Relaxed structures from a DFT study of a regular O atom near the interface of amorphous SiO2 on amorphous InGaZnO4 (model 2)

They can include metastable forms and reference structures, such as a clean host or a free molecule. Learned potentials proposed many of the starting structures, and made any amorphous part.

A reaction's end (Ga20HIn20O150Si35Zn20, charge +1), relaxed in r2SCAN:
246
Lattice="11 0 0 0 11 0 0 0 26.7144" pbc="T T T"
In 8.348 5.693 0.038
O 6.966 1.454 0.135
In 10.973 9.063 0.102
Zn 9.038 1.246 0.169
O 3.514 9.046 0.166
O 7.201 3.933 0.541
Zn 10.774 3.563 0.612
O 6.708 6.883 0.784
Zn 5.847 0.161 0.882
O 6.8 9.491 0.88
O 9.77 10.663 0.969
Ga 2.553 10.523 1.111
Zn 2.6 7.564 1.231
O 9.671 7.982 1.455
O 3.842 6.179 1.638
Zn 2.417 2.556 1.708
O 4.25 0.028 1.802
O 9.55 2.46 1.755
O 1.432 9.197 1.822
O 1.04 4.058 2.043
O 9.036 5.356 2.092
O 1.667 0.87 2.165
In 8.476 9.516 2.242
Zn 10.617 0.817 2.421
H 7.875 7.31 2.387
In 5.607 6.466 2.54
Zn 10.601 6.659 2.453
In 7.867 3.373 2.563
O 3.581 3.363 2.939
O 1.425 6.859 2.949
In 2.736 5.228 3.181
O 7.502 7.518 3.272
O 6.583 1.973 3.391
Ga 4.609 10.237 3.467
Ga 1.633 8.604 3.646
O 8.934 10.989 3.558
O 6.722 5.006 3.65
O 3.544 8.745 3.698
In 0.055 3.605 3.812
O 6.426 10.129 3.787
Ga 8.495 5.79 3.945
Zn 4.8 2.399 4.027
O 0.185 1.639 4.246
Zn 1.941 0.82 4.271
O 9.114 3.983 4.403
O 4.412 6.237 4.382
O 3.892 0.606 4.485
Ga 7.345 0.703 4.525
O 10.014 6.667 4.476
O 0.925 10.02 4.628
O 1.53 4.633 5.081
Zn 10.095 0.132 5.171
Zn 6.852 8.752 5.238
Ga 5.678 5.144 5.352
Ga 3.713 7.706 5.44
O 4.546 3.628 5.616
O 1.798 7.769 5.552
O 8.649 1.373 5.73
O 6.679 6.786 6.024
O 4.997 9.019 5.982
O 8.384 9.566 6.044
O 6.191 0.953 6.239
Ga 2.745 3.61 6.151
In 0.237 6.334 6.17
O 2.363 1.785 6.275
O 7.013 4.267 6.405
In 4.281 0.103 6.525
In 9.05 3.274 6.494
Ga 1.092 9.485 6.472
O 10.986 10.974 6.941
O 4.025 6.607 6.985
O 9.524 5.321 7.086
Zn 6.145 2.712 7.268
Ga 7.728 5.843 7.291
O 2.689 9.893 7.27
Zn 7.887 0.442 7.36
Ga 0.893 1.48 7.43
O 10.877 8.316 7.436
O 10.925 3.044 7.453
Zn 5.555 7.734 7.497
Ga 9.064 8.861 7.569
O 2.779 4.114 7.909
O 8.021 2.319 8.167
O 1.075 6.091 8.19
O 8.192 7.427 8.324
Ga 2.984 5.966 8.353
O 4.434 0.634 8.585
Zn 0.161 4.443 8.804
O 8.374 10.139 8.768
Zn 3.347 2.506 8.871
O 5.393 3.081 8.999
O 7.182 5.277 9.032
O 5.417 8.748 9.038
O 1.684 1.417 9.09
Ga 0.665 7.824 9.228
In 3.542 9.732 9.18
O 2.582 7.751 9.516
O 4.179 5.771 9.792
Ga 8.714 6.173 9.792
Ga 8.602 2.71 9.851
Ga 5.665 4.663 9.906
O 0.492 9.578 10.028
Zn 9.815 10.572 10.042
O 9.968 1.507 10.141
O 9.482 4.39 10.166
O 10.319 7.074 10.212
In 7.012 8.938 10.314
In 5.283 1.362 10.437
Ga 0.7 1.97 10.517
O 3.674 2.634 10.846
O 1.032 3.819 10.768
O 7.35 2.147 11.116
Ga 3.704 7.083 11.122
O 3.482 10.599 11.061
O 7.878 7.115 11.161
O 6.081 10.627 11.298
O 8.71 9.734 11.519
Ga 2.729 3.921 11.643
O 5.918 4.742 11.732
In 1.56 10.111 11.736
O 5.309 7.876 11.849
Zn 10.552 4.664 11.922
O 0.905 1.101 12.101
O 2.99 5.683 12.219
In 9.656 7.942 12.236
O 2.705 8.261 12.258
In 7.595 0.377 12.473
Zn 6.925 3.394 12.678
O 10.785 6.301 12.828
In 6.69 6.413 12.765
In 4.385 9.645 12.76
Zn 1.469 7.042 13.165
O 0.302 9.06 13.286
O 2.555 3.424 13.407
O 6.161 1.852 13.484
O 8.084 4.745 13.521
O 10.336 3.468 13.599
O 8.996 0.733 13.833
O 8.166 7.584 13.815
O 2.445 10.477 13.791
In 0.935 2.097 13.897
O 5.634 10.482 14.163
In 3.456 5.062 14.26
O 5.27 6.21 14.389
Si 1.135 9.848 14.476
Si 9.171 4.104 14.572
Si 5.609 0.994 14.756
O 0.17 0.067 14.987
O 2.167 6.497 15.068
Si 9.525 10.99 15.135
O 4.144 1.509 15.232
Si 8.166 8.11 15.346
O 8.955 9.505 15.318
O 8.29 3.031 15.414
O 4.024 8.231 15.595
O 1.636 2.467 15.734
O 9.851 5.017 15.748
Si 5.295 7.225 15.691
O 1.429 8.906 15.745
O 6.599 8.134 15.782
O 6.598 1.153 16.043
Si 2.52 7.761 16.044
Si 3.159 2.393 16.143
O 3.878 3.964 16.145
O 9.194 0.798 16.484
Si 7.986 1.865 16.486
O 8.878 7.246 16.491
O 5.086 6.208 16.934
Si 9.388 5.839 17.074
Si 4.641 4.735 17.418
O 2.55 7.516 17.624
O 3.164 1.927 17.676
O 5.901 3.878 17.867
O 8.205 5.081 17.878
O 7.979 2.433 17.994
O 10.535 6.158 18.168
O 0.739 0.766 18.426
Si 7.392 3.839 18.506
O 3.61 4.835 18.631
Si 2.014 1.754 18.795
Si 2.563 7.916 19.194
O 1.393 3.175 19.252
O 9.857 9.763 19.288
O 2.978 9.451 19.465
Si 10.847 0.041 19.586
Si 10.844 6.539 19.721
O 1.113 7.53 19.767
O 2.883 1.072 19.986
O 3.63 7.037 20.011
O 7.377 3.873 20.117
Si 3.783 5.445 20.131
O 9.915 1.119 20.383
O 0.125 5.139 20.511
O 9.681 7.411 20.462
Si 2.55 10.594 20.542
Si 1.258 3.98 20.65
Si 9.287 8.975 20.634
O 5.253 5.232 20.69
O 0.952 10.499 20.655
O 2.655 4.722 21.025
O 7.696 9.037 21.004
Si 6.485 4.45 21.342
Si 9.399 0.575 21.83
O 0.986 2.85 21.776
O 9.819 9.96 21.875
O 7.778 0.525 21.959
O 3.182 10.46 21.997
O 5.861 3.253 22.23
O 7.324 5.487 22.225
O 5.647 9.883 22.341
Si 7.239 9.998 22.259
O 10.052 1.508 22.974
Si 4.392 10.615 23.03
Si 0.474 2.267 23.181
O 4.839 1.123 23.381
O 9.579 4.938 23.401
O 8.832 7.367 23.4
Si 8.234 5.854 23.502
Si 5.284 2.649 23.59
O 7.814 9.683 23.757
O 1.404 1.229 24.034
O 3.94 3.403 24.164
O 0.499 3.503 24.213
O 0.886 6.045 24.269
Si 8.863 8.63 24.412
O 3.917 9.933 24.411
Si 10.759 4.895 24.476
O 6.438 2.824 24.735
O 3.171 7.379 24.81
O 7.493 5.595 24.891
O 10.28 9.172 24.888
Si 2.001 6.408 25.383
Si 3.989 8.661 25.389
O 5.564 8.274 25.49
Si 1.219 1.286 25.656
Si 3.439 3.562 25.69
O 8.164 8.099 25.823
O 2.702 4.985 25.891
O 10.212 4.912 26.034
O 10.807 1.883 26.184
O 2.387 2.385 26.254
Si 6.332 2.907 26.348
O 1.533 10.831 26.281
O 1.24 7.173 26.593
Si 6.737 8.221 26.565
O 4.738 3.216 26.65

A reaction's end (Ga20HIn20O150Si35Zn20, charge +1), relaxed in HSE06:
246
Lattice="11 0 0 0 11 0 0 0 26.7144" pbc="T T T"
In 8.325 5.647 0.024
Zn 9.04 1.238 0.144
O 6.947 1.43 0.12
O 3.519 9.06 0.142
In 10.989 9.066 0.1
O 7.194 3.902 0.543
Zn 10.764 3.57 0.625
O 6.725 6.867 0.785
Zn 5.84 0.114 0.854
O 6.824 9.466 0.89
O 9.788 10.667 0.956
Ga 2.558 10.537 1.108
Zn 2.626 7.578 1.222
O 9.706 8.007 1.468
O 9.523 2.448 1.723
Zn 2.41 2.58 1.718
O 3.867 6.201 1.667
O 4.258 0.007 1.807
O 1.455 9.203 1.816
O 1.022 4.065 2.068
O 9.035 5.354 2.072
O 1.682 0.882 2.163
In 8.512 9.524 2.224
Zn 10.624 0.842 2.403
Zn 10.617 6.659 2.447
H 7.885 7.316 2.382
In 5.633 6.46 2.549
In 7.877 3.36 2.568
O 3.566 3.383 2.962
O 1.444 6.87 2.951
In 2.754 5.253 3.192
O 7.513 7.506 3.266
O 6.591 1.99 3.415
Ga 4.606 10.251 3.483
Ga 1.65 8.614 3.645
O 8.925 10.979 3.554
O 6.739 5.008 3.653
O 3.549 8.759 3.722
O 6.414 10.137 3.812
In 0.088 3.622 3.856
Ga 8.515 5.778 3.919
Zn 4.798 2.413 4.038
O 0.184 1.651 4.223
Zn 1.94 0.823 4.278
O 9.133 3.976 4.386
O 4.431 6.25 4.39
O 3.895 0.614 4.508
Ga 7.344 0.699 4.525
O 10.03 6.641 4.468
O 0.936 10.022 4.628
O 1.545 4.653 5.09
Zn 10.1 0.15 5.162
Zn 6.85 8.758 5.252
Ga 5.699 5.155 5.353
Ga 3.716 7.713 5.451
O 4.559 3.654 5.623
O 1.797 7.783 5.557
O 8.643 1.374 5.724
O 6.672 6.78 6.047
O 4.998 9.022 6.004
O 8.377 9.573 6.066
Ga 2.763 3.635 6.16
In 0.24 6.363 6.172
O 6.189 0.957 6.257
O 2.352 1.822 6.271
O 7.034 4.268 6.404
In 4.299 0.097 6.542
In 9.038 3.271 6.48
Ga 1.105 9.503 6.476
O 0.007 10.995 6.925
O 3.999 6.633 7.003
O 9.536 5.319 7.071
Zn 6.154 2.723 7.281
Ga 7.742 5.842 7.293
O 2.697 9.912 7.285
Zn 7.889 0.441 7.359
Ga 0.896 1.505 7.429
O 10.901 3.047 7.438
O 10.885 8.341 7.444
Zn 5.541 7.731 7.517
Ga 9.068 8.867 7.581
O 2.79 4.137 7.913
O 8.029 2.323 8.171
O 1.061 6.105 8.19
O 8.213 7.42 8.31
Ga 2.967 5.983 8.368
O 4.425 0.645 8.599
Zn 0.077 4.482 8.758
O 8.375 10.137 8.779
Zn 3.332 2.532 8.895
O 5.397 3.1 9.011
O 7.166 5.307 9.032
O 1.663 1.459 9.096
O 5.42 8.764 9.052
Ga 0.653 7.843 9.243
In 3.549 9.736 9.191
O 2.564 7.763 9.528
O 4.17 5.795 9.803
Ga 8.691 6.203 9.803
Ga 8.599 2.717 9.856
Ga 5.656 4.688 9.912
O 0.474 9.587 10.058
Zn 9.798 10.583 10.065
O 9.958 1.52 10.169
O 9.468 4.409 10.154
O 10.297 7.098 10.215
In 6.995 8.971 10.335
In 5.29 1.39 10.425
Ga 0.688 1.983 10.536
O 1.025 3.816 10.816
O 3.693 2.659 10.862
O 7.346 2.162 11.122
Ga 3.684 7.087 11.145
O 3.459 10.577 11.068
O 7.853 7.145 11.167
O 6.07 10.664 11.29
O 8.681 9.746 11.536
Ga 2.719 3.916 11.672
O 5.938 4.769 11.731
In 1.546 10.115 11.752
Zn 10.548 4.672 11.932
O 5.283 7.891 11.872
O 0.911 1.11 12.117
O 2.992 5.678 12.238
In 9.631 7.957 12.244
O 2.684 8.261 12.272
In 7.571 0.396 12.481
Zn 6.913 3.409 12.689
O 10.762 6.324 12.814
In 6.671 6.434 12.773
In 4.356 9.65 12.766
Zn 1.442 7.056 13.189
O 0.287 9.064 13.296
O 2.556 3.436 13.438
O 6.163 1.858 13.498
O 10.325 3.464 13.613
O 8.071 4.738 13.561
O 8.146 7.586 13.822
O 2.424 10.474 13.798
O 8.952 0.687 13.863
In 0.934 2.113 13.906
O 5.6 10.495 14.152
In 3.443 5.08 14.278
O 5.257 6.217 14.4
Si 1.117 9.852 14.484
Si 9.164 4.09 14.593
Si 5.599 0.997 14.758
O 0.148 0.064 14.995
O 2.16 6.51 15.077
O 4.144 1.528 15.237
Si 9.508 10.962 15.157
O 8.306 3.007 15.44
Si 8.153 8.093 15.359
O 8.972 9.467 15.351
O 4.017 8.233 15.607
O 1.636 2.454 15.74
Si 5.285 7.229 15.701
O 9.856 4.998 15.764
O 6.586 8.14 15.789
O 1.423 8.911 15.751
O 6.588 1.139 16.044
Si 3.157 2.402 16.149
Si 2.513 7.771 16.052
O 3.864 3.976 16.157
O 9.17 0.762 16.507
Si 7.974 1.839 16.498
O 8.836 7.202 16.496
O 5.078 6.212 16.941
Si 9.388 5.819 17.085
Si 4.643 4.738 17.424
O 2.545 7.519 17.627
O 3.17 1.935 17.68
O 5.912 3.887 17.845
O 8.236 5.043 17.907
O 7.953 2.403 18.007
O 10.537 6.173 18.165
O 0.755 0.775 18.434
Si 7.388 3.817 18.511
O 3.635 4.833 18.651
Si 2.029 1.759 18.803
Si 2.569 7.918 19.194
O 1.413 3.177 19.265
O 9.877 9.773 19.282
O 2.983 9.452 19.457
Si 10.864 0.047 19.589
Si 10.851 6.545 19.716
O 1.124 7.526 19.769
O 2.902 1.069 19.983
O 3.64 7.045 20.008
O 7.348 3.858 20.117
Si 3.791 5.457 20.145
O 9.931 1.124 20.38
O 0.129 5.143 20.498
O 9.696 7.424 20.455
Si 2.565 10.592 20.535
Si 9.304 8.986 20.622
Si 1.264 3.992 20.653
O 5.25 5.249 20.726
O 0.969 10.507 20.655
O 2.653 4.743 21.029
O 7.715 9.048 20.989
Si 6.483 4.449 21.349
Si 9.416 0.58 21.823
O 0.991 2.873 21.785
O 9.832 9.968 21.863
O 7.799 0.529 21.956
O 3.207 10.448 21.984
O 5.865 3.252 22.237
O 7.343 5.476 22.219
Si 7.266 10.002 22.249
O 5.675 9.891 22.326
O 10.065 1.512 22.966
Si 4.416 10.61 23.013
Si 0.478 2.28 23.182
O 4.846 1.119 23.371
O 9.587 4.947 23.408
O 8.829 7.365 23.399
Si 8.238 5.853 23.498
Si 5.287 2.642 23.588
O 7.837 9.683 23.747
O 1.409 1.246 24.035
O 3.945 3.394 24.16
O 0.491 3.507 24.22
O 0.895 6.041 24.274
Si 8.87 8.623 24.411
O 3.952 9.921 24.39
Si 10.762 4.902 24.484
O 6.435 2.813 24.735
O 3.186 7.381 24.792
O 7.491 5.591 24.88
O 10.286 9.154 24.896
Si 2.019 6.413 25.372
Si 4.004 8.658 25.376
O 5.573 8.266 25.506
Si 1.227 1.306 25.655
Si 3.447 3.567 25.681
O 8.17 8.094 25.818
O 2.731 4.998 25.878
O 10.209 4.921 26.035
O 10.817 1.893 26.184
O 2.387 2.408 26.252
Si 6.324 2.884 26.346
O 1.548 10.855 26.279
O 4.738 3.211 26.644
O 1.268 7.181 26.582
Si 6.753 8.204 26.569
